Relaxed structures from a DFT study of Mo on Ti's site at the top of the slip by 1/2[1-10] on (110) in TiN (Fm-3m)

They can include metastable forms and reference structures, such as a clean host or a free molecule. Learned potentials proposed many of the starting structures, and made any amorphous part.

A guest at one site (MoN60Ti59), relaxed in r2SCAN with the slip held:
120
Lattice="5.9855 -4.2324 0 5.9855 4.2324 0 0 -2.1162 22.8036" pbc="T T T"
Ti 4.489 -2.116 0.795
Ti 7.482 -2.116 0.801
N 1.496 0 0.795
N 4.489 0 0.795
N 7.482 0 0.794
N 10.475 0 0.795
Ti 4.489 2.116 0.795
Ti 7.482 2.116 0.8
Ti 5.986 -4.233 2.3
N 2.993 -2.116 2.292
N 5.984 -2.116 2.292
N 8.979 -2.116 2.292
Ti 2.992 0 2.3
Ti 5.986 0 2.298
Ti 8.978 0 2.298
N 5.985 2.116 2.292
Ti 4.49 -2.116 3.773
Ti 7.482 -2.115 3.777
N 1.496 0 3.785
N 4.49 0 3.784
N 7.482 0 3.785
N 10.474 0 3.784
Ti 4.488 2.116 3.773
Ti 7.482 2.115 3.779
Ti 5.986 -4.233 5.274
N 2.993 -2.116 5.28
N 5.986 -2.116 5.281
N 8.978 -2.116 5.281
Ti 2.992 0 5.274
Ti 5.984 0 5.275
Ti 8.98 0 5.275
N 5.986 2.117 5.28
Ti 4.488 -2.116 6.778
Ti 7.482 -2.11 6.79
N 1.496 0 6.767
N 4.493 0 6.772
N 7.482 0 6.772
N 10.471 0 6.772
Ti 4.49 2.116 6.778
Ti 7.482 2.11 6.79
Ti 5.974 -4.232 8.268
N 2.992 -2.115 8.295
N 5.986 -2.117 8.295
N 8.978 -2.117 8.295
Ti 3.005 0 8.268
Ti 5.991 0 8.288
Ti 8.973 0 8.288
N 5.986 2.117 8.295
Ti 4.489 -2.116 9.692
Ti 7.482 -2.148 9.702
N 1.496 0 9.658
N 4.493 0 9.701
N 7.482 0 9.707
N 10.47 0 9.701
Ti 4.489 2.116 9.692
Ti 7.482 2.148 9.703
Ti 4.543 -4.233 11.704
Mo 7.482 -4.231 11.697
N 4.49 -2.116 11.69
N 7.482 -2.058 11.691
N 10.474 -2.116 11.69
Ti 4.436 -0.001 11.704
Ti 7.482 -0.001 11.709
N 7.482 2.059 11.69
Ti 2.99 -2.093 13.107
Ti 5.989 -2.14 13.109
Ti 8.975 -2.14 13.109
N 5.972 0 13.099
N 8.991 0 13.099
Ti 5.989 2.139 13.107
N 5.974 -4.232 13.18
N 3.004 0 13.18
Ti 7.482 -4.234 14.624
N 1.496 -2.115 14.629
N 4.489 -2.116 14.625
N 7.482 -2.117 14.628
N 10.475 -2.116 14.625
Ti 7.482 0.001 14.618
Ti 4.472 -4.233 14.659
Ti 4.507 0 14.659
N 5.987 -4.232 16.127
Ti 2.995 -2.116 16.131
Ti 5.985 -2.116 16.13
Ti 8.978 -2.116 16.13
N 2.991 0 16.127
N 5.986 0 16.124
N 8.978 0 16.124
Ti 5.984 2.116 16.131
Ti 4.491 -4.232 17.634
Ti 7.482 -4.232 17.636
N 1.496 -2.115 17.624
N 4.489 -2.116 17.625
N 7.482 -2.117 17.625
N 10.475 -2.116 17.625
Ti 4.487 0 17.634
Ti 7.482 0 17.608
N 5.986 -4.232 19.116
Ti 2.995 -2.118 19.112
Ti 5.983 -2.114 19.112
Ti 8.981 -2.114 19.112
N 2.993 0 19.116
N 5.99 0 19.114
N 8.974 0 19.114
Ti 5.984 2.115 19.112
Ti 4.491 -4.232 20.609
Ti 7.482 -4.232 20.611
N 1.496 -2.116 20.61
N 4.489 -2.116 20.612
N 7.482 -2.117 20.61
N 10.474 -2.116 20.612
Ti 4.487 0 20.609
Ti 7.482 0 20.616
N 5.985 -4.232 22.107
Ti 2.993 -2.117 22.103
Ti 5.986 -2.115 22.104
Ti 8.978 -2.115 22.104
N 2.993 0 22.107
N 5.985 0 22.106
N 8.979 0 22.106
Ti 5.986 2.115 22.103

A guest at one site (MoN60Ti59), relaxed in r2SCAN with the slip held:
120
Lattice="5.9855 -4.2324 0 5.9855 4.2324 0 0 -2.1162 22.8036" pbc="T T T"
Ti 4.489 -2.117 0.796
Ti 7.481 -2.117 0.796
N 1.496 0 0.795
N 4.49 0 0.796
N 7.481 0 0.796
N 10.475 0 0.795
Ti 4.488 2.117 0.797
Ti 7.483 2.117 0.797
Ti 5.985 -4.233 2.303
N 2.993 -2.116 2.293
N 5.985 -2.116 2.292
N 8.978 -2.116 2.293
Ti 2.992 0 2.303
Ti 5.985 0.001 2.304
Ti 8.979 0 2.303
N 5.985 2.117 2.292
Ti 4.49 -2.117 3.775
Ti 7.481 -2.117 3.775
N 1.497 0 3.787
N 4.488 0 3.786
N 7.483 0 3.786
N 10.474 0 3.787
Ti 4.49 2.117 3.777
Ti 7.481 2.117 3.777
Ti 5.985 -4.233 5.274
N 2.992 -2.116 5.283
N 5.985 -2.116 5.282
N 8.979 -2.116 5.283
Ti 2.994 0 5.274
Ti 5.985 0 5.272
Ti 8.977 0 5.274
N 5.985 2.116 5.283
Ti 4.49 -2.116 6.786
Ti 7.481 -2.116 6.786
N 1.497 -0.001 6.772
N 4.489 0.001 6.772
N 7.482 0.001 6.772
N 10.474 -0.001 6.772
Ti 4.491 2.116 6.79
Ti 7.48 2.116 6.79
Ti 5.985 -4.239 8.281
N 2.99 -2.116 8.296
N 5.985 -2.116 8.29
N 8.981 -2.116 8.296
Ti 2.992 0 8.286
Ti 5.985 0.007 8.282
Ti 8.979 0 8.286
N 5.985 2.116 8.3
Ti 4.493 -2.116 9.678
Ti 7.478 -2.116 9.678
N 1.497 -0.002 9.71
N 4.489 0.001 9.71
N 7.482 0.001 9.71
N 10.474 -0.002 9.71
Ti 4.49 2.117 9.698
Ti 7.481 2.117 9.698
Ti 4.497 -4.216 11.708
Ti 7.474 -4.216 11.708
N 1.502 -2.116 11.696
N 4.482 -2.116 11.664
N 7.489 -2.116 11.664
N 10.469 -2.116 11.696
Ti 4.496 -0.017 11.709
Ti 7.475 -0.017 11.709
N 5.985 -4.273 13.109
Ti 3.014 -2.116 13.115
Ti 8.957 -2.116 13.115
N 2.992 0 13.102
N 5.985 0.041 13.108
N 8.978 0 13.102
Ti 5.985 2.116 13.11
Mo 5.985 -2.115 13.191
Ti 4.488 -4.24 14.616
Ti 7.483 -4.24 14.616
N 1.492 -2.116 14.632
N 10.479 -2.116 14.632
Ti 4.488 0.007 14.617
Ti 7.483 0.007 14.617
N 4.422 -2.116 14.679
N 7.549 -2.116 14.679
N 5.985 -4.226 16.119
Ti 5.985 -2.116 16.058
N 2.993 0 16.121
N 5.985 -0.007 16.118
N 8.978 0 16.121
Ti 5.985 2.116 16.138
Ti 2.984 -2.116 16.152
Ti 8.987 -2.116 16.152
Ti 4.489 -4.22 17.625
Ti 7.482 -4.22 17.625
N 1.5 -2.116 17.62
N 4.497 -2.116 17.619
N 7.474 -2.116 17.619
N 10.471 -2.116 17.62
Ti 4.489 -0.012 17.626
Ti 7.482 -0.012 17.626
N 5.985 -4.233 19.117
Ti 2.981 -2.116 19.122
Ti 5.985 -2.116 19.113
Ti 8.99 -2.116 19.122
N 2.992 0 19.114
N 5.985 0.001 19.117
N 8.978 0 19.114
Ti 5.985 2.117 19.094
Ti 4.487 -4.232 20.613
Ti 7.484 -4.232 20.613
N 1.493 -2.116 20.614
N 4.489 -2.116 20.609
N 7.482 -2.116 20.609
N 10.478 -2.116 20.614
Ti 4.487 -0.001 20.611
Ti 7.484 -0.001 20.611
N 5.985 -4.231 22.104
Ti 2.997 -2.116 22.104
Ti 5.985 -2.115 22.102
Ti 8.974 -2.116 22.104
N 2.993 0 22.106
N 5.985 -0.001 22.105
N 8.978 0 22.106
Ti 5.985 2.116 22.101

A guest at one site (MoN60Ti59), relaxed in r2SCAN with the slip held:
120
Lattice="5.9855 -4.2324 0 5.9855 4.2324 0 0 -2.1162 22.8036" pbc="T T T"
Ti 4.489 -2.116 0.798
Ti 7.482 -2.116 0.799
N 1.496 0 0.796
N 4.489 0 0.797
N 7.482 0 0.796
N 10.475 0 0.797
Ti 4.489 2.116 0.798
Ti 7.482 2.115 0.8
Ti 5.986 -4.233 2.301
N 2.993 -2.116 2.295
N 5.986 -2.116 2.295
N 8.978 -2.116 2.295
Ti 2.992 0 2.301
Ti 5.985 0 2.301
Ti 8.978 0 2.301
N 5.986 2.116 2.295
Ti 4.489 -2.116 3.779
Ti 7.482 -2.117 3.781
N 1.496 0 3.788
N 4.489 0 3.788
N 7.482 0 3.788
N 10.475 0 3.788
Ti 4.489 2.116 3.779
Ti 7.482 2.116 3.781
Ti 5.986 -4.233 5.277
N 2.993 -2.116 5.286
N 5.985 -2.116 5.286
N 8.978 -2.116 5.286
Ti 2.993 -0.001 5.277
Ti 5.985 0 5.278
Ti 8.979 0 5.278
N 5.986 2.117 5.286
Ti 4.489 -2.116 6.788
Ti 7.482 -2.114 6.792
N 1.496 0 6.776
N 4.49 0 6.777
N 7.482 0 6.777
N 10.474 0 6.777
Ti 4.489 2.116 6.788
Ti 7.482 2.114 6.793
Ti 5.986 -4.232 8.285
N 2.992 -2.116 8.3
N 5.987 -2.116 8.3
N 8.977 -2.116 8.3
Ti 2.992 0 8.285
Ti 5.987 0 8.286
Ti 8.977 0 8.286
N 5.987 2.116 8.3
Ti 4.489 -2.116 9.692
Ti 7.482 -2.118 9.7
N 1.496 0 9.715
N 4.483 0 9.713
N 7.482 0 9.715
N 10.481 0 9.713
Ti 4.489 2.116 9.692
Ti 7.482 2.119 9.7
Ti 4.455 -4.233 11.699
Ti 7.482 -4.232 11.718
N 1.496 -2.108 11.697
N 4.489 -2.116 11.692
N 7.482 -2.124 11.696
N 10.475 -2.116 11.692
Ti 4.523 0 11.699
Ti 7.482 0 11.706
N 5.943 -4.232 13.038
N 3.036 0 13.038
Ti 2.991 -2.107 13.129
Ti 5.988 -2.126 13.129
Ti 8.976 -2.126 13.129
N 5.991 0 13.113
N 8.973 0 13.113
Ti 5.988 2.126 13.129
Ti 4.48 -4.232 14.625
Mo 7.482 -4.232 14.577
N 1.496 -2.165 14.631
N 4.489 -2.116 14.628
N 7.482 -2.067 14.631
N 10.475 -2.116 14.628
Ti 4.498 0 14.625
Ti 7.482 -0.001 14.612
N 5.966 -4.233 16.138
Ti 2.995 -2.105 16.124
Ti 5.983 -2.127 16.125
Ti 8.98 -2.127 16.125
N 3.012 0 16.138
N 5.981 0 16.122
N 8.983 0 16.122
Ti 5.983 2.127 16.124
Ti 7.482 -4.232 17.633
N 1.496 -2.112 17.616
N 4.489 -2.116 17.616
N 7.482 -2.12 17.616
N 10.475 -2.116 17.616
Ti 7.482 0 17.616
Ti 4.479 -4.232 17.651
Ti 4.499 0 17.651
N 5.989 -4.232 19.115
Ti 2.995 -2.111 19.104
Ti 5.984 -2.121 19.104
Ti 8.98 -2.121 19.104
N 2.989 0 19.115
N 5.988 0 19.114
N 8.976 0 19.114
Ti 5.983 2.121 19.104
Ti 4.492 -4.232 20.611
Ti 7.482 -4.232 20.61
N 1.496 -2.116 20.612
N 4.489 -2.116 20.613
N 7.482 -2.116 20.611
N 10.475 -2.116 20.613
Ti 4.487 0 20.611
Ti 7.482 0 20.601
N 5.986 -4.232 22.107
Ti 2.994 -2.118 22.109
Ti 5.984 -2.114 22.109
Ti 8.979 -2.114 22.109
N 2.992 0 22.107
N 5.987 0 22.105
N 8.976 0 22.105
Ti 5.984 2.114 22.109

A guest at one site (MoN60Ti59), relaxed in r2SCAN with the slip held:
120
Lattice="5.9855 -4.2324 0 5.9855 4.2324 0 0 -2.1162 22.8036" pbc="T T T"
Ti 4.471 -2.116 0.828
Ti 7.482 -2.116 0.785
N 1.496 0.004 0.794
N 4.489 0 0.792
N 7.482 -0.004 0.794
N 10.475 0 0.792
Ti 4.507 2.116 0.828
Ti 7.482 2.116 0.784
Ti 5.983 -4.225 2.302
N 2.991 -2.116 2.297
N 5.989 -2.116 2.295
N 8.975 -2.116 2.295
Ti 2.995 0.008 2.302
Ti 5.984 -0.008 2.301
Ti 8.98 -0.008 2.301
N 5.987 2.116 2.297
Ti 4.49 -2.116 3.787
Ti 7.482 -2.116 3.78
N 1.496 0 3.791
N 4.489 0 3.791
N 7.482 -0.001 3.791
N 10.475 0 3.791
Ti 4.489 2.116 3.787
Ti 7.482 2.116 3.767
Ti 5.984 -4.235 5.281
N 2.99 -2.116 5.287
N 5.986 -2.116 5.287
N 8.977 -2.116 5.287
Ti 2.995 -0.002 5.281
Ti 5.982 0.002 5.28
Ti 8.982 0.002 5.28
N 5.989 2.116 5.287
Ti 4.49 -2.116 6.79
Ti 7.482 -2.115 6.793
N 1.496 0 6.777
N 4.49 0 6.779
N 7.482 0 6.777
N 10.474 0 6.779
Ti 4.489 2.116 6.79
Ti 7.482 2.115 6.794
Ti 5.986 -4.233 8.287
N 2.993 -2.116 8.3
N 5.986 -2.116 8.3
N 8.978 -2.116 8.3
Ti 2.992 -0.001 8.287
Ti 5.985 0.001 8.288
Ti 8.979 0.001 8.288
N 5.985 2.116 8.3
Ti 4.49 -2.116 9.697
Ti 7.482 -2.116 9.701
N 1.496 0 9.713
N 4.489 0 9.713
N 7.482 -0.001 9.713
N 10.475 0 9.713
Ti 4.489 2.117 9.697
Ti 7.482 2.116 9.7
Ti 4.489 -4.232 11.708
Ti 7.482 -4.234 11.71
N 1.496 -2.116 11.694
N 4.488 -2.116 11.691
N 7.482 -2.116 11.693
N 10.476 -2.116 11.691
Ti 4.489 0 11.708
Ti 7.482 0.001 11.709
N 5.986 -4.232 13.105
Ti 2.995 -2.117 13.116
Ti 5.984 -2.116 13.115
Ti 8.979 -2.116 13.115
N 2.992 0 13.105
N 5.987 0 13.105
N 8.976 0 13.105
Ti 5.983 2.116 13.116
Ti 4.488 -4.233 14.606
Ti 7.482 -4.232 14.617
N 1.496 -2.116 14.626
N 4.489 -2.116 14.627
N 7.482 -2.116 14.626
N 10.474 -2.116 14.627
Ti 4.49 0 14.606
Ti 7.482 0 14.627
N 5.99 -4.232 16.119
Ti 2.993 -2.109 16.128
Ti 5.984 -2.123 16.128
Ti 8.979 -2.123 16.128
N 2.988 0 16.119
N 5.986 0 16.117
N 8.978 0 16.117
Ti 5.985 2.123 16.128
Ti 4.475 -4.232 17.595
N 1.496 -2.111 17.62
N 4.489 -2.116 17.62
N 7.482 -2.122 17.62
N 10.474 -2.116 17.62
Ti 4.503 0 17.595
Ti 7.482 0 17.637
Ti 7.482 -4.232 17.652
N 5.942 -4.232 19.074
Ti 2.991 -2.109 19.108
Ti 5.987 -2.123 19.109
Ti 8.977 -2.123 19.109
N 3.036 0 19.074
N 5.982 0 19.11
N 8.982 0 19.11
Ti 5.987 2.123 19.108
Ti 4.489 -4.232 20.609
Mo 7.482 -4.232 20.601
N 1.496 -2.167 20.608
N 4.489 -2.116 20.609
N 7.482 -2.066 20.609
N 10.475 -2.116 20.609
Ti 4.489 0 20.609
Ti 7.482 0 20.61
N 5.948 -4.232 22.142
Ti 2.991 -2.102 22.099
Ti 5.988 -2.131 22.099
Ti 8.976 -2.131 22.099
N 3.031 0 22.142
N 5.98 0 22.105
N 8.983 0 22.105
Ti 5.987 2.131 22.099

A guest at one site (MoN60Ti59), relaxed in r2SCAN with the slip held:
120
Lattice="5.9855 -4.2324 0 5.9855 4.2324 0 0 -2.1162 22.8036" pbc="T T T"
Ti 4.49 -2.107 0.793
Ti 7.481 -2.107 0.793
N 1.499 0 0.797
N 4.45 0 0.835
N 7.521 0 0.835
N 10.472 0 0.797
Ti 4.49 2.107 0.794
Ti 7.481 2.107 0.794
Ti 5.985 -4.232 2.295
N 2.993 -2.116 2.291
N 5.985 -2.112 2.292
N 8.978 -2.116 2.291
Ti 2.977 0 2.332
Ti 5.985 0 2.283
Ti 8.994 0 2.332
N 5.985 2.112 2.292
Ti 4.488 -2.109 3.78
Ti 7.483 -2.109 3.78
N 1.495 0 3.792
N 4.494 0 3.789
N 7.477 0 3.789
N 10.476 0 3.792
Ti 4.488 2.109 3.779
Ti 7.483 2.109 3.779
Ti 5.985 -4.233 5.267
N 2.993 -2.116 5.289
N 5.985 -2.116 5.289
N 8.978 -2.116 5.289
Ti 2.994 0 5.285
Ti 5.985 0 5.281
Ti 8.977 0 5.285
N 5.985 2.116 5.289
Ti 4.488 -2.118 6.795
Ti 7.483 -2.118 6.795
N 1.494 0 6.778
N 4.488 0 6.778
N 7.483 0 6.778
N 10.477 0 6.778
Ti 4.488 2.118 6.795
Ti 7.483 2.118 6.795
Ti 5.985 -4.233 8.29
N 2.993 -2.116 8.301
N 5.985 -2.117 8.299
N 8.978 -2.116 8.301
Ti 2.995 0 8.288
Ti 5.985 0.001 8.286
Ti 8.976 0 8.288
N 5.985 2.116 8.3
Ti 4.49 -2.116 9.698
Ti 7.481 -2.116 9.698
N 1.496 0 9.713
N 4.489 0 9.714
N 7.482 0 9.714
N 10.475 0 9.713
Ti 4.489 2.117 9.698
Ti 7.482 2.117 9.698
Ti 4.489 -4.233 11.708
Ti 7.482 -4.233 11.708
N 1.496 -2.116 11.693
N 4.489 -2.116 11.692
N 7.482 -2.116 11.692
N 10.475 -2.116 11.693
Ti 4.49 0 11.708
Ti 7.481 0 11.708
N 5.985 -4.233 13.106
Ti 2.995 -2.116 13.118
Ti 5.985 -2.117 13.12
Ti 8.976 -2.116 13.118
N 2.993 0 13.105
N 5.985 0.001 13.107
N 8.978 0 13.105
Ti 5.985 2.117 13.116
Ti 4.488 -4.234 14.611
Ti 7.483 -4.234 14.611
N 1.494 -2.116 14.628
N 4.488 -2.116 14.628
N 7.483 -2.116 14.628
N 10.477 -2.116 14.628
Ti 4.488 0.002 14.611
Ti 7.483 0.002 14.611
N 5.985 -4.232 16.117
Ti 2.994 -2.116 16.121
Ti 5.985 -2.116 16.125
Ti 8.977 -2.116 16.121
N 2.993 0 16.117
N 5.985 -0.001 16.117
N 8.978 0 16.117
Ti 5.985 2.116 16.139
Ti 4.488 -4.226 17.627
Ti 7.483 -4.226 17.627
N 1.495 -2.116 17.614
N 4.494 -2.116 17.617
N 7.477 -2.116 17.617
N 10.476 -2.116 17.614
Ti 4.488 -0.007 17.626
Ti 7.483 -0.007 17.626
N 5.985 -4.228 19.114
Ti 2.977 -2.116 19.074
Ti 5.985 -2.116 19.123
Ti 8.994 -2.116 19.074
N 2.993 0 19.115
N 5.985 -0.004 19.114
N 8.978 0 19.115
Ti 5.985 2.116 19.111
Ti 4.49 -4.223 20.612
Ti 7.481 -4.223 20.612
N 1.499 -2.116 20.609
N 4.45 -2.116 20.571
N 7.521 -2.116 20.571
N 10.472 -2.116 20.609
Ti 4.49 -0.009 20.612
Ti 7.481 -0.009 20.612
N 5.985 -4.283 22.105
Ti 3.001 -2.116 22.105
Mo 5.985 -2.116 22.105
Ti 8.97 -2.116 22.105
N 2.993 0 22.105
N 8.978 0 22.105
N 5.985 0.051 22.105
Ti 5.985 2.116 22.105
